Relaxed point defects in PbTi3O7 (P21/m)

Each is one defect in a periodic cell, named by the atoms that it adds and removes. Nearby atoms may have rearranged, and its site needn't be the most stable one. Unless it was free, the lattice is the bulk crystal's, which may come from another functional.

Pb in place of one O atom (O55Pb9Ti24, charge +2), relaxed in r2SCAN:
88
Lattice="6.6079 -7.6107 -0.0031 6.6079 7.6107 -0.0031 -1.5282 0 10.6482" pbc="T T T"
O 7.593 -4.793 0.517
O 0.985 -0.917 0.521
O 7.65 -0.905 0.603
Pb 5.511 0.947 0.626
O 7.651 2.809 0.61
O 9.591 -2.898 0.708
O 2.985 -2.809 0.709
O 3.048 0.95 0.763
O 9.664 0.952 0.803
Ti 9.475 -1.025 1.002
Ti 9.478 2.93 1.003
Ti 2.72 -0.948 1.069
Ti 2.722 2.848 1.067
Pb 6.337 -6.658 1.586
Pb 6.43 -2.821 1.588
Pb 6.424 4.723 1.592
O 4.691 -4.701 1.833
O 4.666 -1.005 1.815
O 11.296 -1.003 1.831
O 4.663 2.907 1.811
Pb 7.527 0.957 2.555
O 9.065 -1.066 3.03
O 2.417 -0.947 2.996
O 2.414 2.843 2.993
O 9.072 2.979 3.029
Ti 4.385 -4.745 3.641
Ti 4.438 -0.956 3.628
Ti 10.991 -0.962 3.638
Ti 4.443 2.851 3.626
O 6.321 -4.764 3.908
O 6.358 -0.94 3.945
O 6.355 2.848 3.943
O 6.319 6.662 3.909
O 4.339 0.949 4.049
O 10.855 0.953 4.003
O 4.358 -2.831 4.081
O 4.348 4.734 4.074
Ti 7.957 -4.768 4.564
Ti 1.347 -0.95 4.571
Ti 7.998 -1.03 4.708
Ti 8.002 2.924 4.705
O 8.22 -2.886 5.084
O 1.577 0.948 5.057
O 8.219 4.784 5.085
O 8.253 0.95 5.179
O 3.428 -4.733 5.531
O 10.035 -0.974 5.528
O 3.443 -0.934 5.502
O 3.441 2.835 5.498
Ti 3.723 -2.817 5.988
Ti 3.732 0.952 5.955
Ti 10.223 0.952 5.981
Ti 3.719 4.719 5.983
O 7.307 -4.766 6.519
O 0.699 -0.946 6.523
O 5.307 -6.661 6.581
O 7.353 -0.977 6.582
O 7.352 2.878 6.578
O 5.333 -2.815 6.723
O 5.349 0.954 6.681
O 5.33 4.717 6.717
Ti 0.536 0.951 6.798
Ti 7.268 -2.903 6.966
Ti 7.263 0.952 6.971
Ti 7.264 4.801 6.962
O 9.228 -2.901 7.576
O 2.619 -2.812 7.579
O 2.584 0.951 7.554
O 9.265 0.954 7.612
O 0.225 0.949 8.684
O 6.97 -2.86 8.772
O 6.997 0.951 8.787
O 6.968 4.765 8.772
Pb 5.118 -4.76 9.005
Pb 5.405 -1.045 9.002
Pb 5.406 2.946 9.01
Pb 5.117 6.662 9.003
Ti 1.95 0.951 9.294
Ti 8.885 -2.919 9.512
Ti 2.276 -2.789 9.512
Ti 8.835 0.952 9.582
O 8.68 -0.979 9.825
O 2.077 -0.892 9.803
O 2.076 2.795 9.805
O 8.679 2.883 9.825
O 4.06 -2.804 10.025
O 10.641 0.953 10.036
O 4.06 4.709 10.026

Pb in place of one O atom (O55Pb9Ti24, charge +4), loosely relaxed in r2SCAN:
88
Lattice="6.6079 -7.6107 -0.0031 6.6079 7.6107 -0.0031 -1.5282 0 10.6482" pbc="T T T"
O 7.603 -4.775 0.526
O 0.995 -0.934 0.53
O 7.685 -0.961 0.615
Pb 5.407 0.948 0.617
O 7.685 2.862 0.621
O 9.667 -2.93 0.719
O 3.058 -2.779 0.721
O 3.005 0.95 0.713
O 9.652 0.951 0.778
Ti 9.52 -1.044 0.94
Ti 9.521 2.947 0.937
Ti 2.711 -0.952 1.095
Ti 2.712 2.85 1.094
Pb 6.327 -6.658 1.578
Pb 6.422 -2.819 1.607
Pb 6.417 4.723 1.607
O 4.665 -4.696 1.848
O 11.274 -1.006 1.846
O 4.714 -0.84 1.845
O 4.712 2.74 1.844
Pb 7.688 0.955 2.451
O 2.432 -0.963 2.998
O 2.427 2.862 2.996
O 9.018 -0.909 3.052
O 9.016 2.813 3.052
Ti 4.39 -4.75 3.659
Ti 11.001 -0.954 3.657
Ti 4.458 -0.933 3.676
Ti 4.452 2.835 3.674
O 6.319 -4.76 3.892
O 6.321 6.661 3.892
O 6.355 -0.954 3.973
O 10.896 0.953 4.03
O 6.351 2.855 3.97
O 4.333 -2.835 4.066
O 4.337 0.951 4.088
O 4.331 4.738 4.063
Ti 7.953 -4.76 4.56
Ti 1.347 -0.956 4.564
Ti 7.982 -1.042 4.738
Ti 7.977 2.943 4.738
O 1.562 0.948 5.04
O 8.218 -2.889 5.091
O 8.21 0.952 5.084
O 8.219 4.788 5.094
O 3.42 -4.731 5.534
O 10.03 -0.976 5.532
O 3.441 -0.933 5.506
O 3.439 2.834 5.505
Ti 3.725 -2.818 5.988
Ti 3.712 0.951 5.998
Ti 10.225 0.954 5.958
Ti 3.72 4.721 5.986
O 7.289 -4.767 6.506
O 0.682 -0.946 6.509
O 5.289 -6.66 6.593
O 7.35 -0.975 6.602
O 7.348 2.876 6.601
O 5.332 -2.809 6.734
Ti 0.522 0.949 6.746
O 5.327 0.952 6.715
O 5.329 4.711 6.732
Ti 7.264 -2.913 6.972
Ti 7.245 0.951 6.972
Ti 7.26 4.812 6.972
O 9.225 -2.919 7.575
O 2.618 -2.792 7.577
O 2.524 0.951 7.56
O 9.232 0.953 7.579
O 0.151 0.948 8.665
O 6.977 -2.892 8.788
O 6.99 0.95 8.774
O 6.976 4.795 8.79
Pb 5.096 -4.748 8.986
Pb 5.453 -1.092 9.014
Pb 5.455 2.992 9.02
Pb 5.094 6.649 8.985
Ti 1.807 0.952 9.277
Ti 8.915 -2.963 9.497
Ti 2.309 -2.745 9.498
Ti 8.844 0.951 9.534
O 8.68 -0.991 9.795
O 2.151 -0.846 9.804
O 2.151 2.747 9.804
O 8.677 2.894 9.794
O 4.069 -2.815 10.026
O 10.627 0.954 10.021
O 4.068 4.718 10.025

Pb in place of one O atom (O55Pb9Ti24, charge +3, atomic moments summing to 0.7 μB), loosely relaxed in r2SCAN:
88
Lattice="6.6079 -7.6107 -0.0031 6.6079 7.6107 -0.0031 -1.5282 0 10.6482" pbc="T T T"
O 7.595 -4.788 0.525
O 0.986 -0.921 0.528
O 7.67 -0.927 0.606
Pb 5.457 0.946 0.616
O 7.668 2.827 0.612
O 9.623 -2.911 0.716
O 3.013 -2.798 0.717
O 3.025 0.95 0.747
O 9.67 0.952 0.785
Ti 9.502 -1.038 0.972
Ti 9.501 2.94 0.97
Ti 2.713 -0.948 1.08
Ti 2.715 2.846 1.079
Pb 6.329 -6.659 1.583
Pb 6.427 -2.817 1.6
Pb 6.421 4.719 1.6
O 4.676 -4.692 1.844
O 11.287 -1.011 1.841
O 4.686 -0.943 1.827
O 4.686 2.839 1.826
Pb 7.633 0.951 2.49
O 2.422 -0.953 3
O 9.041 -1.003 3.044
O 2.42 2.849 2.999
O 9.038 2.905 3.045
Ti 4.444 -0.949 3.646
Ti 4.445 2.844 3.645
Ti 4.386 -4.747 3.653
Ti 10.995 -0.96 3.65
O 6.318 -4.766 3.903
O 6.319 6.665 3.904
O 6.361 -0.952 3.954
O 10.873 0.952 4.014
O 6.359 2.852 3.951
O 4.346 -2.834 4.076
O 4.343 0.948 4.06
O 4.342 4.735 4.071
Ti 7.954 -4.767 4.565
Ti 1.346 -0.948 4.57
Ti 7.987 -1.048 4.724
Ti 7.985 2.95 4.722
O 8.217 -2.892 5.091
O 1.569 0.949 5.055
O 8.227 0.952 5.109
O 8.218 4.792 5.094
O 3.423 -4.731 5.534
O 10.032 -0.976 5.532
O 3.443 -0.933 5.505
O 3.442 2.833 5.501
Ti 3.725 -2.816 5.99
Ti 3.725 0.952 5.97
Ti 10.222 0.953 5.964
Ti 3.721 4.718 5.986
O 7.297 -4.766 6.518
O 0.689 -0.944 6.522
O 5.296 -6.659 6.588
O 7.353 -0.975 6.589
O 7.351 2.878 6.588
O 5.333 -2.81 6.729
O 5.342 0.953 6.691
O 5.33 4.713 6.725
Ti 0.527 0.951 6.785
Ti 7.266 -2.909 6.974
Ti 7.256 0.953 6.964
Ti 7.262 4.809 6.974
O 9.226 -2.911 7.577
O 2.617 -2.8 7.58
O 2.566 0.952 7.555
O 9.243 0.953 7.584
O 0.195 0.948 8.682
O 6.97 -2.871 8.783
O 6.996 0.951 8.773
O 6.969 4.776 8.784
Pb 5.115 -4.754 8.998
Pb 5.424 -1.07 9.004
Pb 5.425 2.971 9.01
Pb 5.113 6.656 8.995
Ti 1.898 0.953 9.284
Ti 8.899 -2.939 9.506
Ti 2.293 -2.766 9.508
Ti 8.841 0.952 9.559
O 8.682 -0.984 9.811
O 2.096 -0.877 9.806
O 2.095 2.782 9.808
O 8.678 2.889 9.81
O 4.066 -2.809 10.026
O 10.637 0.954 10.022
O 4.064 4.713 10.025

Pb in place of one Ti atom (O56Pb9Ti23, charge -2), loosely relaxed in r2SCAN:
88
Lattice="6.6079 -7.6107 -0.0031 6.6079 7.6107 -0.0031 -1.5282 0 10.6482" pbc="T T T"
O 7.569 -4.724 0.565
O 0.959 -0.992 0.568
O 7.645 -0.878 0.619
O 7.644 2.775 0.616
O 2.956 -2.882 0.77
O 9.566 -2.836 0.767
O 2.92 0.947 0.848
O 9.732 0.947 0.837
Ti 2.751 -0.986 1.058
Ti 9.432 -0.953 1.092
Ti 9.432 2.845 1.092
Ti 2.754 2.877 1.06
Pb 6.469 -6.665 1.614
Pb 6.408 -2.843 1.607
Pb 6.336 0.949 1.623
Pb 6.409 4.739 1.606
O 4.716 -4.736 1.841
O 4.656 -1.047 1.783
O 11.324 -0.977 1.837
O 4.66 2.946 1.785
O 2.376 -0.974 2.984
O 9.041 -0.932 3.032
O 9.04 2.828 3.031
O 2.38 2.87 2.984
Ti 4.425 -4.76 3.641
Ti 4.358 -0.961 3.584
Ti 11.031 -0.955 3.638
Ti 4.361 2.862 3.586
O 4.364 0.95 3.706
O 6.332 -4.73 3.918
O 6.331 6.627 3.919
O 4.358 -2.902 3.993
O 6.297 -0.926 3.957
O 6.3 2.823 3.956
O 4.361 4.8 3.994
O 10.97 0.948 4.053
Ti 7.961 -4.768 4.631
Ti 1.352 -0.95 4.634
Ti 7.945 -0.949 4.627
Ti 7.947 2.841 4.628
O 8.164 -2.822 5.064
O 1.456 0.947 5.05
O 8.259 0.947 5.116
O 8.164 4.718 5.065
O 3.358 -1.132 5.36
O 3.356 3.033 5.358
O 3.472 -4.769 5.524
O 10.081 -0.944 5.522
Ti 3.707 -2.885 5.967
Ti 10.341 0.951 5.979
Ti 3.711 4.783 5.969
Pb 3.884 0.952 6.133
O 7.349 -4.749 6.571
O 5.365 -2.788 6.636
O 0.742 -0.959 6.576
O 7.467 -0.958 6.578
O 7.462 2.857 6.579
O 5.369 4.687 6.637
O 5.346 -6.659 6.681
Ti 7.267 -2.841 6.965
Ti 0.649 0.951 7.033
Ti 7.269 4.742 6.966
Ti 7.463 0.949 7.056
O 5.715 0.938 7.198
O 9.279 -2.878 7.592
O 2.671 -2.836 7.597
O 9.405 0.949 7.672
O 2.399 0.95 7.802
O 7.002 -2.823 8.765
O 0.2 0.947 8.848
O 7.002 4.72 8.765
Pb 5.226 -4.785 9.04
O 7.173 0.948 8.979
Pb 5.226 6.682 9.04
Pb 5.349 -0.89 9.07
Pb 5.349 2.787 9.068
Ti 2.286 -2.851 9.553
Ti 8.893 -2.864 9.55
Ti 2.177 0.946 9.632
Ti 8.934 0.949 9.639
O 1.974 -0.963 9.871
O 8.756 -0.973 9.888
O 1.973 2.856 9.871
O 8.755 2.868 9.889
O 4.045 -2.788 10.078
O 10.776 0.949 10.11
O 3.993 0.95 10.078
O 4.046 4.682 10.077

Pb in place of one Ti atom (O56Pb9Ti23, charge -1, atomic moments summing to 0.9 μB), loosely relaxed in r2SCAN:
88
Lattice="6.6079 -7.6107 -0.0031 6.6079 7.6107 -0.0031 -1.5282 0 10.6482" pbc="T T T"
O 7.582 -4.74 0.57
O 0.972 -0.974 0.572
O 7.639 -0.889 0.61
O 7.639 2.787 0.609
O 2.967 -2.873 0.776
O 9.577 -2.842 0.773
O 2.951 0.949 0.835
O 9.71 0.948 0.815
Ti 2.761 -0.974 1.061
Ti 9.428 -0.957 1.086
Ti 2.763 2.87 1.062
Ti 9.427 2.852 1.086
Pb 6.444 -6.662 1.599
Pb 6.418 -2.85 1.593
Pb 6.374 0.951 1.626
Pb 6.419 4.748 1.592
O 4.709 -4.736 1.844
O 4.669 -1.02 1.798
O 11.317 -0.976 1.841
O 4.67 2.92 1.799
O 2.396 -0.975 3.001
O 9.042 -0.937 3.031
O 9.041 2.832 3.031
O 2.396 2.869 3.001
Ti 4.415 -4.764 3.642
Ti 4.38 -0.986 3.59
Ti 11.021 -0.95 3.639
Ti 4.38 2.884 3.59
O 4.372 0.948 3.833
O 6.33 -4.746 3.925
O 6.311 -0.952 3.946
O 6.311 2.846 3.946
O 6.329 6.641 3.926
O 4.349 -2.893 4.016
O 4.351 4.789 4.016
O 10.958 0.948 4.053
Ti 7.959 -4.758 4.625
Ti 1.35 -0.963 4.628
Ti 7.952 -0.956 4.625
Ti 7.952 2.845 4.625
O 8.19 -2.836 5.074
O 1.521 0.946 5.067
O 8.243 0.946 5.109
O 8.188 4.728 5.074
O 3.391 -1.092 5.415
O 3.392 2.987 5.415
O 3.465 -4.769 5.529
O 10.074 -0.946 5.527
Ti 3.712 -2.891 5.99
Ti 10.33 0.95 5.984
Ti 3.716 4.787 5.99
Pb 3.819 0.947 6.093
O 7.349 -4.754 6.568
O 0.742 -0.958 6.572
O 7.43 -0.957 6.57
O 7.428 2.852 6.571
O 5.342 -6.66 6.688
O 5.364 -2.812 6.655
O 5.368 4.71 6.655
Ti 7.275 -2.85 6.972
Ti 7.412 0.946 7.032
Ti 0.639 0.95 7.024
Ti 7.277 4.748 6.972
O 5.593 0.942 7.117
O 9.276 -2.869 7.596
O 2.668 -2.845 7.602
O 9.35 0.949 7.636
O 2.458 0.95 7.762
O 7.004 -2.835 8.769
O 0.251 0.948 8.831
O 7.004 4.732 8.769
O 7.134 0.947 8.908
Pb 5.236 -4.77 9.039
Pb 5.236 6.67 9.038
Pb 5.331 -0.916 9.062
Pb 5.332 2.814 9.061
Ti 2.282 -2.851 9.562
Ti 8.89 -2.86 9.559
Ti 8.914 0.949 9.627
Ti 2.209 0.951 9.623
O 1.995 -0.957 9.873
O 8.729 -0.967 9.88
O 1.995 2.857 9.874
O 8.729 2.864 9.881
O 4.049 -2.807 10.072
O 4.013 0.951 10.078
O 10.748 0.95 10.073
O 4.05 4.705 10.071
